Relaxed point defects in Fe6AlSi (Fm-3m)

Each is one defect in a periodic cell, named by the atoms that it adds and removes. Nearby atoms may have rearranged, and its site needn't be the most stable one. Unless it was free, the lattice is the bulk crystal's, which may come from another functional.

One interstitial H atom (Al8Fe48HSi8, net moment 118.8 μB), relaxed in r2SCAN with the lattice free:
65
Lattice="7.2495 0 -7.2495 -7.2495 -7.2495 0 0 7.2495 -7.2495" pbc="T T T"
Fe 1.798 1.797 -14.486
Al 3.607 3.614 -14.484
Fe 5.424 5.423 -14.486
Al 7.237 7.233 -14.489
Fe 1.8 -0.018 -12.677
Fe -0.009 1.797 -12.679
Fe 3.608 1.797 -12.675
Fe 1.8 3.611 -12.677
Fe 5.424 3.612 -12.675
Fe 3.609 5.421 -12.677
Fe 7.239 5.421 -12.677
Fe 5.424 7.23 -12.679
Fe 1.8 -1.828 -10.866
Si -0.004 -0.025 -10.874
Al 3.612 -0.016 -10.865
Fe 1.801 1.797 -10.868
Fe 5.424 1.796 -10.865
Al -0.008 3.614 -10.869
Si 3.611 3.61 -10.865
Al 7.237 3.609 -10.865
Fe 1.8 5.421 -10.867
Fe 5.424 5.419 -10.868
Al 3.607 7.229 -10.869
Fe 1.798 -3.637 -9.052
Fe -0.009 -1.83 -9.052
Fe 3.608 -1.826 -9.052
Fe -1.825 -0.052 -9.052
Fe 1.801 -0.019 -9.052
Fe 5.424 -0.017 -9.052
H -1.825 1.796 -9.052
Fe 0.024 1.796 -9.052
Fe 3.611 1.796 -9.052
Fe 7.238 1.796 -9.052
Fe 1.801 3.612 -9.052
Fe 5.424 3.61 -9.052
Fe -0.009 5.423 -9.052
Fe 3.608 5.419 -9.052
Fe 1.798 7.23 -9.052
Si -0.012 -3.64 -7.239
Fe -1.825 -1.83 -7.236
Fe 1.8 -1.828 -7.237
Si -3.647 -0.025 -7.23
Al -0.008 -0.021 -7.235
Si 3.611 -0.017 -7.239
Fe -1.825 1.796 -7.203
Fe 1.801 1.796 -7.236
Fe 5.424 1.796 -7.239
Si -0.004 3.618 -7.23
Al 3.612 3.609 -7.239
Fe 1.8 5.421 -7.238
Fe -1.825 -3.637 -5.429
Fe -3.64 -1.828 -5.427
Fe -0.01 -1.828 -5.427
Fe -1.825 -0.019 -5.425
Fe 1.8 -0.018 -5.427
Fe -0.009 1.796 -5.425
Fe 3.608 1.796 -5.429
Fe 1.8 3.611 -5.427
Fe -1.825 -5.453 -3.651
Si -3.647 -3.631 -3.624
Fe -1.825 -1.826 -3.618
Si -0.012 -0.017 -3.616
Fe 1.798 1.796 -3.618
Fe -3.674 -5.453 -1.803
Fe -1.825 -3.604 -1.803
